Relaxed structures from a DFT study of these cases:
- a Ga vacancy near the interface of amorphous SiO2 on amorphous InGaZnO4
- a Ga vacancy with added H near the interface of amorphous SiO2 on amorphous InGaZnO4

They can include metastable forms and reference structures, such as a clean host or a free molecule. Learned potentials proposed many of the starting structures, and made any amorphous part.

A periodic cell (Ga19HIn20O150Si35Zn20), relaxed in r2SCAN:
245
Lattice="11 0 0 0 11 0 0 0 26.3236" pbc="T T T"
O 6.875 4.55 0.005
Si 9.327 10.088 0.089
O 4.74 10.293 0.123
O 7.631 9.969 0.156
O 9.754 0.561 0.445
O 6.717 1.897 0.392
O 1.563 7.47 0.535
Zn 8.835 2.159 0.641
O 4.638 3.761 0.587
Zn 0.465 5.781 0.602
Ga 6.298 0.162 0.738
O 2.159 2.505 0.744
O 2.083 10.421 0.828
In 5.426 5.805 0.961
O 9.562 6.025 1.014
O 10.023 9.042 1.149
O 6.675 7.472 1.166
In 8.673 7.585 1.925
Ga 0.947 8.743 1.908
Zn 3.03 3.875 1.993
In 1.92 1.012 2.22
O 9.07 3.228 2.218
O 1.096 4.742 2.215
O 6.104 10.807 2.505
O 4.336 5.405 2.709
Zn 4.647 9.403 2.672
O 2.715 8.465 2.847
Ga 10.713 3.629 2.889
O 10.98 7.493 3.098
O 6.05 2.851 3.185
O 0.764 10.27 3.159
O 3.542 10.936 3.324
O 0.492 2.041 3.365
O 3.199 2.531 3.455
Zn 7.906 2.506 3.55
Zn 3.701 7.008 3.741
O 8.213 8.572 3.691
Ga 5.606 4.516 3.809
O 7.063 5.647 3.914
Zn 0.852 5.929 3.909
Zn 7.443 10.31 3.888
In 5.065 1.221 4.027
O 5.168 8.242 4.199
Ga 2.282 9.854 4.17
O 8.601 0.83 4.283
O 10.367 4.588 4.496
In 10.69 0.608 4.68
Zn 6.863 7.434 4.826
In 10.008 8.171 4.829
O 2.464 6.175 4.969
Ga 2.609 2.216 5.19
O 6.18 10.899 5.289
O 1.817 0.561 5.431
In 8.412 4.986 5.429
O 4.836 4.596 5.473
O 7.349 3.164 5.601
O 2.757 9.033 5.721
O 10.684 9.826 5.772
O 8.624 7.004 5.892
Zn 5.056 9.343 5.934
O 4.298 1.869 5.979
O 1.86 3.602 6.156
O 0.283 7.017 6.161
O 10.174 1.889 6.305
Zn 10.908 3.689 6.268
Ga 3.192 4.951 6.284
In 7.981 1.254 6.408
Ga 2.011 7.534 6.517
Ga 5.657 3.499 6.798
O 6.217 7.925 6.831
O 9.512 4.788 7.305
In 2.127 10.497 7.284
O 3.263 6.452 7.42
O 8.226 10.423 7.383
Ga 10.144 6.605 7.587
Zn 10.099 9.846 7.634
O 4.327 10.124 7.626
O 6.223 1.861 7.687
O 6.629 4.91 7.692
Ga 4.646 0.937 7.758
O 3.97 3.941 7.819
Ga 7.585 8.72 7.783
Zn 5.371 6.512 7.989
O 1.728 8.578 8.212
Zn 10.505 1.693 8.288
O 9.309 8.11 8.307
O 2.896 1.257 8.397
O 0.427 10.995 8.412
O 8.601 2.196 8.463
Ga 2.549 3.068 8.582
Ga 8.063 4.068 8.613
O 0.713 3.215 8.816
O 0.488 6.064 8.815
In 2.4 6.906 9.435
Ga 7.037 1.413 9.529
O 6.938 9.018 9.496
O 4.624 7.442 9.574
Ga 10.824 4.585 9.746
O 5.259 0.621 9.759
In 4.894 9.497 9.766
Zn 1.026 9.582 9.938
O 6.818 3.233 9.976
O 9.013 4.826 10.015
O 3.286 3.044 10.375
Zn 5.088 3.802 10.63
O 3.46 5.595 10.718
In 8.507 9.439 10.748
O 2.952 10.028 10.688
O 10.401 10.254 10.727
In 3.127 1.045 10.839
O 8.018 0.657 10.913
H 8.807 6.622 10.933
O 1.473 7.985 11.106
O 0.64 5.006 11.349
O 6.239 5.518 11.261
O 9.982 2.694 11.375
Ga 4.76 6.677 11.498
O 9.15 7.367 11.463
Ga 10.456 0.913 11.573
Zn 2.45 4.262 11.64
In 8.07 3.388 11.68
O 1.243 1.403 11.83
O 4.759 8.469 12.064
O 5.652 2.71 12.294
In 0.172 6.895 12.328
O 7.063 5.159 12.443
O 7.519 9.397 12.608
In 2.688 8.948 12.723
Zn 0.017 3.829 12.775
Zn 7.832 0.439 12.928
O 3.599 1.112 12.93
O 9.832 0.11 13.208
O 4.375 5.766 13.255
O 5.956 0.209 13.437
Si 5.085 1.594 13.406
Zn 8.416 7.834 13.392
O 2.198 4.299 13.538
O 2.046 7.007 13.549
O 10.303 8.429 13.541
Ga 5.791 9.266 13.476
O 10.145 5.492 13.589
O 8.198 2.352 13.65
O 1.252 10.226 13.754
In 1.71 1.426 13.914
In 5.724 4.261 14.018
Si 2.905 5.699 14.018
Si 10.655 9.93 14.004
O 10.857 2.557 14.171
O 6.655 7.85 14.437
O 4.054 9.32 14.448
O 5.089 2.461 14.747
Si 9.357 2.556 14.806
Si 9.722 5.45 15.157
O 9.035 4.022 15.442
O 8.653 6.668 15.404
O 6.357 5.36 15.541
O 3.264 5.71 15.594
Si 7.009 6.793 15.636
O 10.175 10.055 15.551
O 2.186 1.916 15.788
O 9.365 1.514 16.03
Si 4.015 9.703 16.046
O 0.013 5.612 16.109
O 5.291 10.665 16.242
O 2.678 10.462 16.537
O 7.769 10.624 16.633
Si 9.335 10.992 16.564
O 4.363 3.776 17.031
O 4.226 8.433 17.007
Si 2.451 1.004 17.064
Si 3.511 5.132 17.082
O 6.647 7.398 17.09
Si 6.401 0.198 17.274
O 6.273 1.812 17.379
Si 0.51 5.457 17.633
O 2.029 4.897 17.718
Si 4.919 2.551 17.91
Si 5.227 7.504 17.872
O 3.744 1.442 17.956
O 4.396 6.128 18.013
O 9.95 10.791 18.037
O 1.212 1.086 18.096
O 0.475 6.951 18.267
O 10.511 4.5 18.481
O 6.234 10.616 18.779
Si 10.908 0.723 18.944
O 10.018 2.032 19.293
O 5.643 8.114 19.323
O 5.284 3.107 19.395
O 2.496 8.055 19.613
Si 1.038 7.347 19.716
Si 10.297 3.54 19.767
Si 5.72 9.629 19.933
O 0.344 10.984 20.305
O 4.191 9.936 20.385
O 3.09 4.076 20.45
O 0.036 8.375 20.46
O 1.205 6.01 20.6
O 0.629 3.481 20.676
Si 4.669 3.863 20.664
O 9.081 4.081 20.713
O 5.282 5.353 20.873
Si 3.216 8.759 20.893
Si 1.715 4.573 21.108
Si 0.514 9.709 21.264
O 6.595 9.783 21.279
O 3.981 7.604 21.75
O 2.046 9.47 21.752
O 4.925 3.005 22.01
Si 4.988 6.384 22.084
Si 8.787 3.942 22.298
O 6.435 6.97 22.462
O 7.505 3.003 22.552
O 10.669 9.927 22.599
O 1.877 4.703 22.707
Si 6.627 10.354 22.814
O 5.97 0.83 22.912
O 8.859 8.041 22.853
Si 6.055 2.429 23.006
O 10.127 3.408 23.029
O 8.501 5.397 23.02
Si 7.825 6.872 23.236
O 8.201 10.589 23.151
O 4.351 5.522 23.328
Si 9.358 9.501 23.395
Si 2.898 5.037 23.902
O 5.958 9.355 23.872
O 5.735 2.913 24.523
Si 10.555 3.425 24.599
O 2.366 6.332 24.737
O 0.723 2.334 24.841
O 2.951 3.676 24.795
O 7.576 6.919 24.849
O 9.716 9.462 24.964
O 2.842 9.07 25.1
O 2.983 0.905 25.151
O 10.903 4.917 25.186
Si 2.234 2.352 25.449
O 9.124 3.166 25.359
In 8.706 5.267 25.66
Si 2.761 7.556 25.726
In 6.183 8.444 25.662
Si 3.148 10.459 25.925
Si 5.935 3.218 26.098
O 4.314 7.264 26.21

A periodic cell (Ga19HIn20O150Si35Zn20, charge -2), relaxed in r2SCAN:
245
Lattice="11 0 0 0 11 0 0 0 26.3236" pbc="T T T"
O 7.62 9.976 0.134
Si 9.315 10.075 0.076
O 4.764 10.323 0.06
O 9.75 0.56 0.357
O 6.725 1.899 0.377
O 1.556 7.493 0.529
Zn 8.844 2.151 0.641
O 4.64 3.762 0.566
Zn 0.464 5.795 0.611
Ga 6.296 0.169 0.744
O 2.17 2.524 0.74
O 2.118 10.467 0.822
In 5.424 5.805 0.962
O 9.563 6.041 1.008
O 6.697 7.455 1.137
O 9.998 9.056 1.161
Ga 0.944 8.734 1.949
Zn 3.006 3.902 2.021
In 8.677 7.575 1.969
In 1.942 1.03 2.235
O 9.042 3.235 2.197
O 1.076 4.749 2.197
O 6.113 10.792 2.5
O 4.333 5.402 2.69
O 2.712 8.479 2.846
Zn 4.674 9.404 2.753
Ga 10.691 3.634 2.874
O 6.025 2.845 3.15
O 10.938 7.502 3.094
O 0.774 10.274 3.157
O 0.442 2.023 3.299
O 3.562 10.946 3.335
O 3.167 2.534 3.448
Zn 7.896 2.511 3.561
Zn 3.698 7.011 3.748
O 8.176 8.554 3.715
Ga 5.608 4.513 3.805
O 7.058 5.65 3.92
Zn 0.801 5.938 3.949
Zn 7.44 10.302 3.92
In 5.082 1.225 4.066
O 5.165 8.217 4.229
Ga 2.289 9.877 4.184
O 8.598 0.822 4.275
O 10.345 4.585 4.467
In 10.689 0.629 4.685
In 9.967 8.199 4.846
O 2.453 6.166 4.906
Zn 6.837 7.399 4.941
Ga 2.632 2.24 5.211
O 6.169 10.871 5.296
O 1.819 0.583 5.418
O 7.358 3.127 5.518
O 4.825 4.604 5.454
In 8.383 4.954 5.468
O 2.751 9.042 5.721
O 10.627 9.858 5.779
O 8.635 6.962 5.898
O 4.311 1.893 5.978
Zn 5.063 9.3 6.014
O 1.875 3.628 6.141
O 0.238 7.005 6.093
O 10.184 1.929 6.282
Zn 10.938 3.725 6.254
Ga 3.185 5.012 6.286
In 8 1.269 6.434
Ga 1.925 7.582 6.511
Ga 5.641 3.523 6.795
O 6.246 7.917 6.879
O 9.549 4.756 7.284
In 2.171 10.557 7.301
O 2.983 6.421 7.434
Ga 10.08 6.615 7.541
O 8.22 10.473 7.457
O 6.747 4.864 7.626
O 4.316 10.185 7.622
O 6.254 1.93 7.668
Zn 10.124 9.88 7.692
Ga 4.713 0.968 7.835
O 4.015 4.014 7.813
Ga 7.564 8.769 7.832
O 1.582 8.678 8.149
Zn 10.567 1.766 8.277
O 9.296 8.144 8.261
O 0.462 0.086 8.385
O 2.952 1.337 8.429
O 8.654 2.151 8.471
Ga 2.613 3.155 8.618
Ga 8.086 4.002 8.645
Zn 5.651 6.343 8.557
O 0.77 3.288 8.83
O 0.374 6.161 8.826
In 2.269 7.048 9.396
O 4.397 7.601 9.441
Ga 7.152 1.373 9.622
O 6.935 8.945 9.561
O 5.36 0.627 9.731
Ga 10.834 4.649 9.737
In 4.908 9.532 9.83
O 6.953 3.176 10.033
O 9.021 4.875 9.976
Zn 1.03 9.696 9.969
O 3.365 3.125 10.397
O 5.905 5.628 10.442
Zn 5.21 3.829 10.637
O 10.361 10.309 10.648
H 8.969 6.561 10.674
O 2.955 10.117 10.679
O 3.112 5.836 10.802
In 8.534 9.345 10.848
In 3.08 1.128 10.866
O 8.048 0.521 10.982
O 1.381 8.11 11.13
Ga 4.675 6.642 11.337
O 9.181 7.26 11.33
O 9.895 2.711 11.41
O 0.567 4.995 11.377
Ga 10.361 0.93 11.566
Zn 2.42 4.301 11.622
O 1.188 1.429 11.822
In 8.09 3.657 11.784
O 4.71 8.428 12.032
O 5.739 2.726 12.288
In 0.169 6.9 12.359
O 7.471 9.063 12.614
In 2.664 8.922 12.708
Zn 0.011 3.808 12.804
O 3.627 1.196 12.928
O 7.425 5.207 12.938
Zn 7.836 0.466 12.975
Zn 7.899 7.123 12.968
O 9.789 0.057 13.19
O 4.435 5.65 13.151
O 5.968 0.167 13.366
Si 5.15 1.615 13.384
O 2.207 4.262 13.528
O 2.112 6.968 13.522
O 10.301 8.398 13.481
Ga 5.787 9.167 13.462
O 10.2 5.476 13.639
O 8.217 2.308 13.728
O 1.236 10.237 13.742
In 1.71 1.41 13.905
Si 2.978 5.649 13.95
Si 10.632 9.866 13.966
In 5.903 4.293 14.074
O 10.873 2.518 14.194
O 4.044 9.332 14.433
O 6.467 7.715 14.5
O 5.212 2.455 14.741
Si 9.379 2.531 14.85
Si 9.699 5.45 15.175
O 9.085 3.992 15.504
O 3.326 5.68 15.54
O 8.601 6.61 15.474
O 10.191 10.026 15.536
Si 6.975 6.758 15.709
O 2.224 1.889 15.787
O 6.266 5.339 15.756
Si 4.028 9.688 16.027
O 9.427 1.494 16.089
O 10.998 5.648 16.127
O 5.305 10.652 16.236
O 2.695 10.437 16.554
O 7.792 10.615 16.643
Si 9.367 10.954 16.555
O 4.341 3.742 17.049
Si 3.545 5.131 17.036
O 4.233 8.427 17.005
Si 2.476 0.981 17.061
O 6.677 7.442 17.159
Si 6.417 0.18 17.262
O 6.288 1.793 17.395
Si 0.529 5.471 17.619
O 2.053 4.931 17.681
Si 4.928 2.529 17.908
Si 5.231 7.502 17.878
O 3.763 1.408 17.973
O 4.402 6.121 18.006
O 9.979 10.744 18.04
O 1.238 1.065 18.104
O 0.483 6.956 18.286
O 10.557 4.496 18.492
O 6.238 10.592 18.77
Si 10.925 0.697 18.93
O 10.045 2.013 19.286
O 5.299 3.09 19.398
O 5.591 8.105 19.357
O 2.502 8.08 19.624
Si 1.056 7.347 19.723
Si 10.319 3.524 19.754
Si 5.717 9.626 19.933
O 0.35 10.972 20.309
O 4.201 9.959 20.421
O 3.09 4.037 20.452
O 0.05 8.359 20.491
O 1.245 6.008 20.602
O 0.631 3.477 20.696
Si 4.672 3.849 20.654
O 9.088 4.053 20.694
O 5.261 5.349 20.864
Si 3.225 8.774 20.905
Si 1.727 4.563 21.109
Si 0.522 9.704 21.275
O 6.612 9.785 21.268
O 3.974 7.608 21.761
O 2.054 9.478 21.77
O 4.939 3.002 22.008
Si 4.985 6.386 22.073
Si 8.795 3.934 22.279
O 6.44 6.967 22.427
O 7.518 2.987 22.542
O 10.675 9.923 22.61
O 1.891 4.712 22.706
O 8.86 8.035 22.823
Si 6.637 10.345 22.806
O 5.979 0.822 22.908
Si 6.066 2.422 23.003
O 10.131 3.415 23.026
O 8.499 5.395 22.975
Si 7.825 6.865 23.209
O 8.21 10.581 23.151
O 4.361 5.532 23.329
Si 9.358 9.483 23.392
O 5.97 9.331 23.849
Si 2.905 5.06 23.904
O 5.747 2.912 24.514
Si 10.558 3.448 24.597
O 2.371 6.363 24.724
O 0.733 2.364 24.835
O 2.958 3.702 24.796
O 7.574 6.911 24.818
O 9.7 9.409 24.961
O 2.989 0.934 25.125
O 2.843 9.095 25.097
O 10.9 4.946 25.171
O 9.133 3.183 25.36
Si 2.243 2.376 25.452
In 8.703 5.28 25.67
Si 2.76 7.583 25.728
In 6.184 8.452 25.662
Si 3.164 10.492 25.913
Si 5.939 3.22 26.093
O 4.312 7.279 26.208
O 6.874 4.556 26.311

A periodic cell (Ga19HIn20O150Si35Zn20, charge +1, net moment 1 μB), relaxed in r2SCAN:
245
Lattice="11 0 0 0 11 0 0 0 26.3236" pbc="T T T"
O 6.877 4.546 0.003
Si 9.328 10.093 0.096
O 7.631 9.965 0.163
O 4.721 10.28 0.179
O 6.715 1.896 0.396
O 9.75 0.558 0.489
O 1.566 7.463 0.535
Zn 8.831 2.162 0.637
O 4.641 3.758 0.593
Zn 0.464 5.78 0.592
Ga 6.301 0.16 0.738
O 2.157 2.501 0.752
O 2.057 10.405 0.836
In 5.428 5.803 0.946
O 9.56 6.018 1.017
O 6.662 7.481 1.179
O 10.024 9.037 1.151
In 8.664 7.585 1.913
Ga 0.95 8.753 1.884
Zn 3.046 3.87 1.983
In 1.917 1.011 2.219
O 9.086 3.22 2.226
O 1.106 4.741 2.214
O 6.119 10.823 2.515
Zn 4.653 9.41 2.63
O 4.353 5.411 2.711
O 2.729 8.466 2.835
Ga 10.727 3.63 2.89
O 0.001 7.499 3.095
O 6.07 2.862 3.199
O 0.767 10.268 3.173
O 3.548 10.941 3.32
O 0.516 2.052 3.395
O 3.219 2.539 3.462
Zn 7.919 2.502 3.546
Zn 3.722 7.015 3.727
O 8.221 8.565 3.702
Ga 5.618 4.529 3.81
O 7.077 5.659 3.94
Zn 0.877 5.932 3.879
Zn 7.455 10.309 3.879
In 5.071 1.228 4.016
O 5.176 8.268 4.194
Ga 2.3 9.839 4.15
O 8.614 0.831 4.298
O 10.381 4.588 4.505
In 10.706 0.602 4.679
Zn 6.868 7.441 4.83
In 10.027 8.172 4.816
O 2.478 6.18 4.963
Ga 2.615 2.22 5.186
O 6.207 10.917 5.296
O 1.82 0.569 5.445
In 8.427 4.985 5.432
O 4.851 4.603 5.478
O 7.362 3.165 5.623
O 2.759 9.04 5.719
O 10.663 9.833 5.785
O 8.665 7.002 5.929
Zn 5.069 9.352 5.921
O 4.307 1.868 5.982
O 1.875 3.599 6.181
O 0.294 7.035 6.164
O 10.187 1.88 6.326
Zn 10.921 3.693 6.261
Ga 3.204 4.956 6.28
In 7.967 1.242 6.402
Ga 2.024 7.529 6.488
Ga 5.672 3.506 6.798
O 6.229 7.927 6.823
O 9.522 4.78 7.32
In 2.142 10.502 7.273
O 3.258 6.461 7.418
O 8.212 10.447 7.438
Ga 10.118 6.626 7.559
Zn 10.086 9.852 7.631
O 4.341 10.127 7.617
Ga 4.65 0.942 7.743
O 6.23 1.862 7.7
O 6.637 4.912 7.708
O 3.985 3.952 7.822
Ga 7.58 8.728 7.793
Zn 5.382 6.51 7.991
O 1.73 8.608 8.219
Zn 10.506 1.706 8.292
O 9.307 8.131 8.335
O 0.424 0.001 8.429
O 2.901 1.258 8.402
O 8.617 2.195 8.473
Ga 2.556 3.076 8.565
Ga 8.07 4.067 8.617
O 0.72 3.218 8.828
O 0.468 6.093 8.807
In 2.386 6.921 9.413
Ga 7.043 1.398 9.517
O 6.93 8.996 9.508
O 4.621 7.434 9.568
Ga 10.821 4.61 9.717
O 5.262 0.613 9.769
In 4.89 9.49 9.765
Zn 1.024 9.583 9.915
O 6.841 3.211 9.987
O 9.012 4.814 10.033
O 3.303 3.056 10.369
Zn 5.109 3.758 10.635
O 3.388 5.642 10.732
In 8.522 9.398 10.732
O 2.939 10.031 10.676
O 10.411 10.261 10.713
In 3.148 1.048 10.828
O 8.02 0.622 10.906
H 8.805 6.608 10.936
O 1.437 8.014 11.094
O 6.201 5.49 11.247
O 0.616 4.995 11.344
O 9.979 2.672 11.393
Ga 4.736 6.672 11.486
O 9.144 7.355 11.468
Ga 10.492 0.905 11.594
Zn 2.441 4.258 11.623
In 8.076 3.406 11.693
O 1.264 1.419 11.831
O 4.752 8.467 12.055
O 5.66 2.689 12.299
In 0.167 6.892 12.328
O 7.027 5.155 12.432
O 7.529 9.394 12.6
In 2.686 8.957 12.722
Zn 0.031 3.827 12.776
Zn 7.845 0.424 12.932
O 3.61 1.079 12.921
O 9.835 0.094 13.196
O 4.354 5.745 13.239
O 5.971 0.195 13.439
Si 5.09 1.572 13.405
Zn 8.417 7.834 13.41
O 2.166 4.296 13.522
O 2.038 7.006 13.525
O 10.302 8.425 13.538
Ga 5.78 9.262 13.474
O 8.195 2.335 13.644
O 10.15 5.479 13.585
O 1.248 10.229 13.749
In 1.732 1.422 13.919
In 5.697 4.252 14.025
Si 2.887 5.693 14.008
Si 10.657 9.922 14.012
O 10.85 2.546 14.15
O 6.646 7.843 14.412
O 4.05 9.321 14.442
O 5.07 2.445 14.742
Si 9.351 2.55 14.804
Si 9.717 5.447 15.154
O 9.025 4.017 15.426
O 8.641 6.668 15.373
O 6.353 5.357 15.529
O 10.164 10.05 15.549
O 3.248 5.701 15.579
Si 6.996 6.793 15.625
O 2.175 1.944 15.788
O 9.375 1.508 16.023
Si 4.008 9.713 16.044
O 10.997 5.614 16.113
O 5.291 10.665 16.236
O 2.671 10.487 16.509
O 7.764 10.632 16.634
Si 9.331 10.989 16.572
O 4.36 3.78 17.016
O 4.205 8.443 17.004
Si 2.444 1.021 17.063
Si 3.5 5.131 17.076
O 6.627 7.41 17.066
Si 6.394 0.202 17.278
O 6.266 1.817 17.372
Si 0.499 5.455 17.64
O 2.019 4.894 17.707
O 3.738 1.452 17.949
Si 4.917 2.562 17.908
Si 5.212 7.513 17.866
O 4.386 6.134 17.996
O 9.952 10.788 18.039
O 1.199 1.099 18.083
O 0.469 6.948 18.273
O 10.504 4.492 18.48
O 6.223 10.622 18.78
Si 10.906 0.725 18.948
O 10.01 2.028 19.298
O 5.639 8.118 19.312
O 5.28 3.121 19.388
O 2.491 8.043 19.624
Si 1.028 7.343 19.726
Si 10.293 3.536 19.772
Si 5.71 9.63 19.935
O 0.361 10.983 20.298
O 3.089 4.092 20.444
O 4.179 9.932 20.381
O 0.029 8.378 20.463
O 1.185 6.004 20.61
O 0.631 3.472 20.672
Si 4.667 3.875 20.662
O 9.082 4.084 20.72
O 5.285 5.362 20.874
Si 3.21 8.755 20.901
Si 1.711 4.569 21.109
Si 0.512 9.71 21.266
O 6.581 9.777 21.284
O 3.985 7.608 21.759
O 2.04 9.463 21.761
O 4.923 3.012 22.006
Si 4.989 6.386 22.091
Si 8.788 3.942 22.304
O 6.436 6.971 22.477
O 7.502 3.008 22.558
O 10.658 9.944 22.592
O 1.879 4.689 22.709
Si 6.614 10.357 22.816
O 5.961 0.835 22.902
O 8.863 8.044 22.868
Si 6.05 2.433 23.002
O 10.128 3.403 23.031
O 8.506 5.396 23.039
Si 7.83 6.873 23.245
O 8.187 10.587 23.16
O 4.351 5.518 23.332
Si 9.355 9.511 23.398
Si 2.899 5.028 23.901
O 5.935 9.373 23.886
O 5.729 2.908 24.524
Si 10.557 3.416 24.599
O 2.363 6.321 24.739
O 0.723 2.324 24.849
O 2.952 3.669 24.802
O 7.579 6.923 24.86
O 9.723 9.486 24.967
O 2.843 9.065 25.108
O 2.985 0.896 25.174
O 10.904 4.909 25.19
O 9.125 3.16 25.359
Si 2.234 2.346 25.454
In 8.711 5.261 25.652
Si 2.762 7.547 25.721
In 6.184 8.439 25.657
Si 3.139 10.448 25.94
Si 5.934 3.215 26.095
O 4.317 7.258 26.205

A periodic cell (Ga19HIn20O150Si35Zn20, charge -2), relaxed in r2SCAN:
245
Lattice="11 0 0 0 11 0 0 0 26.3236" pbc="T T T"
O 7.654 9.925 0.133
Si 9.346 10.004 0.093
O 9.801 0.488 0.349
O 6.76 1.849 0.332
O 4.67 3.72 0.521
O 1.551 7.458 0.516
Zn 8.886 2.081 0.587
Zn 0.485 5.732 0.617
Ga 6.322 0.126 0.707
O 2.196 2.496 0.706
O 2.189 10.467 0.782
In 5.42 5.756 0.935
O 9.58 5.983 0.978
O 6.686 7.408 1.139
O 10.006 8.981 1.186
Zn 2.972 3.856 2.018
In 8.675 7.489 1.951
Ga 0.918 8.615 1.977
O 9.046 3.16 2.143
In 1.947 0.977 2.198
O 1.068 4.689 2.207
O 6.111 10.708 2.449
O 4.306 5.334 2.657
Zn 4.686 9.306 2.742
O 2.719 8.383 2.826
Ga 10.677 3.559 2.86
O 6.007 2.758 3.059
O 10.935 7.398 3.118
O 0.789 10.19 3.11
O 0.432 1.94 3.265
O 3.571 10.864 3.286
O 3.135 2.476 3.438
Zn 7.899 2.428 3.493
Ga 5.586 4.415 3.739
Zn 3.665 6.917 3.747
O 8.182 8.479 3.68
O 7.042 5.527 3.903
Zn 7.44 10.218 3.865
In 5.088 1.14 3.987
Zn 0.746 5.83 4.043
Ga 2.3 9.805 4.147
O 8.625 0.713 4.211
O 5.165 8.103 4.221
O 10.316 4.457 4.466
In 10.701 0.521 4.641
Zn 6.833 7.315 4.86
In 9.94 8.097 4.864
O 2.455 6.06 4.962
Ga 2.614 2.17 5.205
O 6.143 10.757 5.22
O 1.828 0.493 5.356
O 7.349 2.925 5.397
O 4.808 4.474 5.401
In 8.269 4.851 5.563
O 2.77 8.931 5.66
O 10.703 9.747 5.755
O 4.333 1.842 5.884
O 8.534 6.912 5.86
Zn 5.021 9.256 5.979
O 0.233 6.864 6.067
O 1.897 3.54 6.244
Zn 10.909 3.588 6.233
O 10.22 1.761 6.31
Ga 3.253 4.915 6.33
In 8.054 1.134 6.37
Ga 1.968 7.44 6.463
Ga 5.699 3.335 6.644
O 6.146 7.881 6.975
O 9.608 4.684 7.208
In 2.049 10.421 7.244
O 6.845 4.636 7.37
O 3.227 6.403 7.439
O 8.274 10.322 7.368
O 6.215 1.67 7.529
Ga 10.094 6.485 7.556
O 4.232 10.115 7.589
Ga 4.522 0.926 7.686
Zn 10.169 9.664 7.663
O 4.053 3.823 7.848
Ga 7.545 8.684 7.886
O 1.46 8.528 7.969
O 2.748 1.283 8.101
Zn 5.151 6.789 8.304
O 9.264 7.997 8.261
Zn 10.452 1.615 8.376
O 8.561 2.13 8.42
Ga 2.429 3.016 8.529
O 0.395 10.92 8.481
Ga 8.016 3.996 8.672
O 0.455 6.029 8.78
O 0.613 3.177 8.908
Ga 6.902 1.411 9.321
In 2.074 7.171 9.465
O 5.05 0.773 9.629
O 4.067 7.883 9.587
O 6.88 9.102 9.582
Zn 4.92 4.128 9.741
Ga 10.736 4.62 9.75
O 6.656 3.21 9.846
O 8.976 5.013 9.807
In 4.822 9.713 9.876
O 5.659 5.868 9.994
Zn 0.997 10.063 10.239
O 3.209 3.201 10.28
H 8.854 6.87 10.804
In 8.447 9.706 10.849
O 10.289 10.691 10.849
O 7.576 0.666 10.862
O 2.933 5.894 10.86
O 2.925 10.385 10.914
In 3.429 1.368 11.233
Ga 4.569 6.716 11.227
O 1.305 8.316 11.152
O 9.574 2.662 11.407
O 9.188 7.572 11.397
Zn 2.107 4.277 11.538
O 0.276 5.034 11.499
In 7.484 2.644 11.774
Ga 10.562 1.213 11.902
O 1.321 1.839 11.969
O 4.788 8.513 12.052
O 5.387 2.216 12.157
In 0.235 6.995 12.393
Zn 9.729 4.243 12.582
O 7.625 4.484 12.695
In 2.739 9.062 12.751
O 7.592 9.481 12.761
O 4.581 5.78 13.073
Zn 8.515 7.774 13.326
O 9.962 0.2 13.422
O 3.478 1.128 13.414
O 2.435 4.28 13.482
O 2.18 6.987 13.457
Ga 5.812 9.176 13.516
Zn 7.915 0.208 13.619
Si 5.053 1.522 13.617
O 10.326 8.501 13.612
O 5.906 0.12 13.722
O 9.862 5.883 13.745
O 1.356 10.181 13.795
Si 3.125 5.715 13.871
In 1.743 2.293 14.018
O 10.676 2.921 14.018
In 6.066 4.407 14.004
O 8.119 2.059 14.06
Si 10.806 9.962 14.106
O 6.822 7.758 14.387
O 4.132 9.191 14.555
O 5.294 2.647 14.722
Si 9.373 2.614 14.938
Si 9.638 5.548 15.323
O 8.966 4.085 15.548
O 3.422 5.738 15.475
O 6.287 5.479 15.689
O 10.325 10.069 15.676
Si 7.023 6.873 15.754
O 8.643 6.689 15.912
O 1.993 2.213 16.013
O 0.058 5.614 16.099
Si 4.017 9.779 16.074
O 9.737 1.615 16.176
O 5.362 10.633 16.336
O 2.729 10.694 16.385
O 7.893 10.814 16.537
Si 9.499 0.075 16.618
O 4.456 3.832 17.027
Si 3.615 5.19 16.978
O 6.491 7.712 17.025
Si 2.44 1.139 17.091
O 4.028 8.609 17.192
Si 6.506 0.233 17.272
O 6.324 1.838 17.39
O 2.129 4.953 17.617
Si 0.613 5.504 17.597
Si 4.98 2.601 17.899
Si 5.126 7.651 17.886
O 3.776 1.528 17.953
O 4.416 6.211 17.96
O 9.957 10.806 18.144
O 1.301 0.982 18.237
O 0.612 7.002 18.241
O 10.622 4.569 18.489
O 6.42 10.622 18.782
Si 10.938 0.736 19.027
O 10.084 2.089 19.292
O 5.373 3.145 19.385
O 5.633 8.157 19.356
O 2.616 8.14 19.623
Si 1.177 7.394 19.689
Si 10.361 3.599 19.751
Si 5.829 9.671 19.935
O 0.277 0.036 20.439
O 3.13 3.989 20.436
O 4.317 10.034 20.426
O 1.374 6.042 20.544
O 0.164 8.397 20.458
O 0.667 3.534 20.688
Si 4.717 3.864 20.651
O 9.133 4.135 20.689
O 5.239 5.388 20.852
Si 3.324 8.853 20.904
Si 1.794 4.589 21.084
Si 0.586 9.723 21.307
O 6.73 9.78 21.266
O 2.144 9.575 21.737
O 4.046 7.681 21.78
O 5.009 3.004 21.988
Si 5.014 6.418 22.076
Si 8.848 3.939 22.27
O 6.493 6.942 22.407
O 7.583 2.97 22.493
O 1.941 4.745 22.677
O 10.786 9.813 22.684
O 8.905 7.997 22.824
Si 6.74 10.333 22.808
O 6.071 0.808 22.89
Si 6.137 2.411 22.976
O 10.188 3.404 22.992
O 8.532 5.368 23.024
Si 7.856 6.847 23.225
O 8.315 10.559 23.158
O 4.393 5.561 23.33
Si 9.428 9.425 23.42
O 6.068 9.308 23.831
Si 2.939 5.062 23.895
O 5.817 2.91 24.48
Si 10.603 3.406 24.569
O 2.383 6.346 24.722
O 0.78 2.325 24.793
O 2.991 3.687 24.757
O 7.587 6.889 24.827
O 9.735 9.317 24.99
O 3.047 0.922 25.076
O 2.858 9.069 25.071
O 10.938 4.895 25.164
O 9.17 3.124 25.311
Si 2.288 2.354 25.418
In 8.732 5.224 25.635
Si 2.764 7.568 25.725
In 6.196 8.422 25.659
Si 3.208 10.476 25.866
Si 5.983 3.185 26.07
O 4.315 7.258 26.208
O 6.915 4.517 26.313
O 4.817 10.286 26.297
